Relaxed surfaces of Lu2RuGa2Co (Pmc21)

Miller indices refer to the conventional cell with roughly a = 4.3 Å, b = 7.0 Å, c = 6.9 Å. A slab's termination, or an adsorbate's site, needn't be the most stable one. Unless it was free, the lattice is the bulk crystal's, which may come from another functional.

A (011) slab (8 Co, 16 Ga, 16 Lu and 8 Ru atoms), relaxed in RPBE with the first 24 atoms held:
48
Lattice="8.7882 0 0 4.3941 10.0016 0 0 0 23.4263" pbc="T T F"
Ga 2.197 2.694 9.659
Ga 6.591 2.694 9.659
Ru 4.394 7.279 9.733
Ru 8.788 7.279 9.733
Ru 4.394 1.608 10.391
Ru 8.788 1.608 10.391
Lu 4.394 4.491 10.65
Lu 8.788 4.491 10.65
Ga 6.591 6.528 10.806
Ga 10.985 6.528 10.806
Lu 6.591 9.643 10.784
Lu 10.985 9.643 10.784
Lu 4.394 7.487 12.62
Lu 8.788 7.487 12.62
Ga 4.394 0.529 12.755
Ga 8.788 0.529 12.755
Lu 2.197 2.617 12.774
Lu 6.591 2.617 12.774
Co 6.591 5.603 13.149
Co 10.985 5.603 13.149
Ga 4.394 4.573 13.696
Ga 8.788 4.573 13.696
Co 6.591 9.966 13.776
Co 10.985 9.966 13.776
Lu 4.394 2.424 7.747
Lu 8.788 2.424 7.747
Ga 4.394 5.473 7.782
Ga 8.788 5.473 7.782
Lu 6.591 7.679 7.926
Lu 10.985 7.679 7.926
Co 2.197 0.66 8.367
Co 6.591 0.66 8.367
Ga 4.394 9.619 8.554
Ga 8.788 9.619 8.554
Co 6.591 5.059 8.758
Co 10.985 5.059 8.758
Ru 4.394 2.215 14.795
Ru 8.788 2.215 14.795
Ga 6.591 7.629 14.753
Ga 10.985 7.629 14.753
Ru 4.394 6.494 15.237
Ru 8.788 6.494 15.237
Lu 4.394 9.448 15.522
Lu 8.788 9.448 15.522
Lu 2.197 4.627 15.692
Lu 6.591 4.627 15.692
Ga 2.197 1.581 15.754
Ga 6.591 1.581 15.754

A (011) slab (8 Co, 16 Ga, 16 Lu and 8 Ru atoms), relaxed in RPBE with the first 24 atoms held:
48
Lattice="8.7882 0 0 4.3941 10.0016 0 0 0 23.4263" pbc="T T F"
Lu 4.394 2.424 6.497
Lu 8.788 2.424 6.497
Ga 4.394 5.473 6.532
Ga 8.788 5.473 6.532
Lu 6.591 7.679 6.676
Lu 10.985 7.679 6.676
Co 2.197 0.66 7.117
Co 6.591 0.66 7.117
Ga 4.394 9.619 7.304
Ga 8.788 9.619 7.304
Co 6.591 5.059 7.508
Co 10.985 5.059 7.508
Ga 2.197 2.694 8.409
Ga 6.591 2.694 8.409
Ru 4.394 7.279 8.483
Ru 8.788 7.279 8.483
Ru 4.394 1.608 9.141
Ru 8.788 1.608 9.141
Lu 4.394 4.491 9.4
Lu 8.788 4.491 9.4
Lu 6.591 9.643 9.534
Lu 10.985 9.643 9.534
Ga 6.591 6.528 9.556
Ga 10.985 6.528 9.556
Lu 2.197 2.596 11.516
Lu 6.591 2.596 11.516
Lu 4.394 7.484 11.455
Lu 8.788 7.484 11.455
Ga 4.394 0.577 11.584
Ga 8.788 0.577 11.584
Co 6.591 5.556 11.94
Co 10.985 5.556 11.94
Ga 4.394 4.483 12.373
Ga 8.788 4.483 12.373
Co 6.591 9.916 12.687
Co 10.985 9.916 12.687
Ru 4.394 2.209 13.622
Ru 8.788 2.209 13.622
Ga 6.591 7.568 13.592
Ga 10.985 7.568 13.592
Ru 4.394 6.389 13.978
Ru 8.788 6.389 13.978
Lu 4.394 9.403 14.349
Lu 8.788 9.403 14.349
Lu 2.197 4.548 14.444
Lu 6.591 4.548 14.444
Ga 2.197 1.537 14.576
Ga 6.591 1.537 14.576

A (011) slab with N added as an adsorbate (8 Co, 16 Ga, 16 Lu, 1 N and 8 Ru atoms), relaxed in RPBE with the first 24 atoms held:
49
Lattice="8.7882 0 0 4.3941 10.0016 0 0 0 23.4263" pbc="T T F"
Lu 4.394 2.424 6.497
Lu 8.788 2.424 6.497
Ga 4.394 5.473 6.532
Ga 8.788 5.473 6.532
Lu 6.591 7.679 6.676
Lu 10.985 7.679 6.676
Co 2.197 0.66 7.117
Co 6.591 0.66 7.117
Ga 4.394 9.619 7.304
Ga 8.788 9.619 7.304
Co 6.591 5.059 7.508
Co 10.985 5.059 7.508
Ga 2.197 2.694 8.409
Ga 6.591 2.694 8.409
Ru 4.394 7.279 8.483
Ru 8.788 7.279 8.483
Ru 4.394 1.608 9.141
Ru 8.788 1.608 9.141
Lu 4.394 4.491 9.4
Lu 8.788 4.491 9.4
Lu 6.591 9.643 9.534
Lu 10.985 9.643 9.534
Ga 6.591 6.528 9.556
Ga 10.985 6.528 9.556
Lu 8.788 7.517 11.448
Lu 2.169 2.58 11.514
Lu 6.619 2.58 11.514
Lu 4.394 7.467 11.459
Ga 8.788 0.545 11.584
Ga 4.394 0.629 11.637
Co 6.588 5.549 11.944
Co 10.988 5.549 11.943
Ga 4.394 4.473 12.245
Ga 8.788 4.475 12.356
Co 6.618 9.938 12.696
Co 10.958 9.938 12.696
Ru 8.788 2.175 13.623
Ga 6.537 7.528 13.598
Ga 11.04 7.527 13.599
Ru 4.393 2.4 13.871
Ru 8.788 6.426 13.907
Ru 4.395 6.242 14.023
Lu 4.394 9.368 14.328
Lu 8.788 9.344 14.36
Lu 2.091 4.466 14.485
Lu 6.698 4.466 14.485
Ga 2.184 1.474 14.593
Ga 6.604 1.474 14.593
N 4.394 4.262 14.577

A (011) slab with N added as an adsorbate (8 Co, 16 Ga, 16 Lu, 1 N and 8 Ru atoms), relaxed in RPBE with the first 24 atoms held:
49
Lattice="8.7882 0 0 4.3941 10.0016 0 0 0 23.4263" pbc="T T F"
Ga 2.197 1.581 6.422
Ga 6.591 1.581 6.422
Lu 2.197 4.627 6.484
Lu 6.591 4.627 6.484
Lu 4.394 9.448 6.654
Lu 8.788 9.448 6.654
Ru 4.394 6.494 6.939
Ru 8.788 6.494 6.939
Ru 4.394 2.215 7.381
Ru 8.788 2.215 7.381
Ga 6.591 7.629 7.423
Ga 10.985 7.629 7.423
Co 6.591 9.966 8.4
Co 10.985 9.966 8.4
Ga 4.394 4.573 8.481
Ga 8.788 4.573 8.481
Co 6.591 5.603 9.027
Co 10.985 5.603 9.027
Ga 4.394 0.529 9.421
Ga 8.788 0.529 9.421
Lu 2.197 2.617 9.403
Lu 6.591 2.617 9.403
Lu 4.394 7.487 9.556
Lu 8.788 7.487 9.556
Ga 10.985 6.52 11.44
Ga 6.591 6.568 11.442
Lu 10.985 9.63 11.424
Lu 4.437 4.527 11.502
Lu 8.745 4.527 11.502
Lu 6.591 9.689 11.467
Ru 4.425 1.619 11.855
Ru 8.757 1.619 11.855
Ga 2.197 2.732 12.264
Ga 6.591 2.785 12.446
Ru 4.377 7.295 12.627
Ru 8.805 7.295 12.627
Co 6.591 5.088 13.471
Ga 4.433 9.724 13.693
Ga 8.749 9.724 13.693
Co 6.591 0.733 13.769
Co 2.197 0.965 13.945
Co 2.197 4.568 13.974
Lu 6.591 7.78 14.312
Lu 10.985 7.754 14.31
Lu 4.484 2.607 14.489
Lu 8.699 2.607 14.489
N 2.197 2.785 14.494
Ga 4.406 5.559 14.468
Ga 8.776 5.559 14.468

A (011) slab (8 Co, 16 Ga, 16 Lu and 8 Ru atoms), relaxed in RPBE with the first 24 atoms held:
48
Lattice="8.7882 0 0 4.3941 10.0016 0 0 0 23.4263" pbc="T T F"
Ga 2.197 1.581 6.422
Ga 6.591 1.581 6.422
Lu 2.197 4.627 6.484
Lu 6.591 4.627 6.484
Lu 4.394 9.448 6.654
Lu 8.788 9.448 6.654
Ru 4.394 6.494 6.939
Ru 8.788 6.494 6.939
Ru 4.394 2.215 7.381
Ru 8.788 2.215 7.381
Ga 6.591 7.629 7.423
Ga 10.985 7.629 7.423
Co 6.591 9.966 8.4
Co 10.985 9.966 8.4
Ga 4.394 4.573 8.481
Ga 8.788 4.573 8.481
Co 6.591 5.603 9.027
Co 10.985 5.603 9.027
Ga 4.394 0.529 9.421
Ga 8.788 0.529 9.421
Lu 2.197 2.617 9.403
Lu 6.591 2.617 9.403
Lu 4.394 7.487 9.556
Lu 8.788 7.487 9.556
Ga 6.591 6.51 11.427
Ga 10.985 6.512 11.426
Lu 6.591 9.637 11.431
Lu 10.985 9.636 11.428
Lu 4.393 4.493 11.493
Lu 8.789 4.493 11.493
Ru 4.394 1.607 11.852
Ru 8.788 1.607 11.852
Ga 2.197 2.767 12.455
Ga 6.591 2.768 12.452
Ru 4.395 7.278 12.626
Ru 8.788 7.278 12.626
Co 6.591 5.062 13.46
Co 10.986 5.063 13.46
Ga 4.395 9.646 13.692
Ga 8.787 9.646 13.692
Co 2.197 0.717 13.797
Co 6.591 0.717 13.794
Lu 6.591 7.702 14.341
Lu 10.985 7.705 14.34
Lu 4.395 2.47 14.426
Lu 8.787 2.469 14.426
Ga 4.394 5.463 14.448
Ga 8.789 5.462 14.449
